Relaxed point defects in Sr2Si5N8 (Pmn21)

Each is one defect in a periodic cell, named by the atoms that it adds and removes. Nearby atoms may have rearranged, and its site needn't be the most stable one. Unless it was free, the lattice is the bulk crystal's, which may come from another functional.

One N vacancy (N63Si40Sr16, net moment 1 μB), relaxed in r2SCANh:
119
Lattice="0 6.8221 -9.3111 0 6.8221 9.3111 11.3916 -6.8221 0" pbc="T T T"
N 5.701 3.891 -8.411
Si 4.285 4.515 -7.586
N 1.437 6.199 -7.512
N 8.541 1.272 -6.099
N 4.283 3.746 -5.988
N 1.432 3.778 -5.985
N 7.129 3.769 -5.978
Sr 11.389 0.881 -5.935
Si 2.851 2.825 -5.527
Si 8.553 2.83 -5.519
Si 5.703 4.041 -4.968
Si 0.003 4.07 -4.984
Sr 8.598 -0.818 -4.654
Sr 2.879 5.926 -4.7
N 11.328 -1.175 -4.435
N 5.673 5.591 -4.377
N 0.007 2.828 -3.769
N 5.713 2.781 -3.773
N 8.568 2.833 -3.755
N 2.861 2.856 -3.766
N 0.016 9.629 -3.779
Si 5.717 -0.412 -2.878
Si 4.273 2.237 -2.932
Si 7.147 2.225 -2.93
Si 9.998 2.245 -2.919
Si 1.441 2.252 -2.935
Si 0.165 6.375 -2.89
Si 5.66 6.416 -2.885
Si 1.428 9.013 -2.917
N 7.143 0.546 -2.833
N 4.315 0.565 -2.814
N 10.157 0.585 -2.751
N 4.228 7.379 -2.848
N 5.708 -1.337 -1.432
N 0.038 5.521 -1.383
N 5.679 5.49 -1.438
N 0.003 12.326 -1.437
N 9.968 -3.779 -1.338
N 1.432 2.997 -1.326
N 4.268 3.004 -1.335
N 7.121 2.995 -1.333
N 9.957 3.031 -1.331
N 1.423 9.832 -1.321
N 4.275 9.813 -1.329
Sr 8.603 -0.907 -1.233
Sr 2.834 5.858 -1.223
Sr 8.533 5.925 -1.225
Si 0.018 3.939 -0.851
Si 5.694 3.927 -0.87
Si 11.39 3.942 -0.865
Si 8.551 -4.097 -0.318
Si 2.855 2.707 -0.314
Si 8.543 2.719 -0.316
Si 2.847 9.528 -0.317
Sr 11.385 -6.046 -0.016
Sr 5.699 0.757 -0.002
Sr 11.349 0.797 0.019
Sr 5.673 7.586 -0.004
N 2.872 1.16 0.278
N 8.556 1.168 0.279
N 2.849 7.973 0.263
N 8.576 7.997 0.27
N 8.545 -2.847 0.885
N 0.002 3.882 0.909
N 5.696 3.895 0.894
N 2.848 3.964 0.885
N 8.541 3.971 0.884
N -0.001 10.716 0.899
N 2.852 10.782 0.885
Si 7.113 -2.295 1.728
Si 9.98 -2.3 1.73
Si 1.415 4.524 1.727
Si 4.282 4.517 1.726
Si 7.108 4.531 1.719
Si 9.976 4.524 1.721
Si 1.416 11.347 1.716
N 4.248 -0.634 1.845
N 7.132 -0.62 1.831
N 9.945 -0.625 1.841
Si 2.846 0.343 1.775
Si 8.539 0.347 1.777
N 1.432 6.197 1.817
N 4.248 6.19 1.847
N 7.133 6.208 1.794
N 9.947 6.197 1.822
Si 2.841 7.159 1.764
Si 8.545 7.171 1.762
N 2.818 1.27 3.225
N 8.534 1.278 3.222
N 2.831 8.092 3.208
N 9.977 -3.064 3.327
N 4.281 3.746 3.32
N 1.427 3.78 3.33
N 7.12 3.777 3.324
N 9.974 3.759 3.32
Sr 5.688 0.848 3.435
Sr 0.006 7.672 3.432
Sr 5.707 7.659 3.427
Si 2.843 2.836 3.792
Si 8.541 2.841 3.787
Si 5.696 4.049 4.341
Si 0.006 4.063 4.343
Sr 8.545 -0.819 4.652
Sr 2.864 5.995 4.65
N 11.367 -1.209 4.933
N 5.69 5.598 4.934
N 5.689 2.791 5.539
N 2.842 2.886 5.552
N 8.539 2.875 5.552
Si 11.389 -0.389 6.428
Si 4.246 2.241 6.376
Si 7.123 2.242 6.38
Si 9.962 2.267 6.38
N 7.067 0.568 6.481
N 9.987 0.592 6.493
N 1.408 7.398 6.469
N 7.128 2.997 7.981
Sr 2.845 5.915 8.082
Si 5.702 3.923 8.446
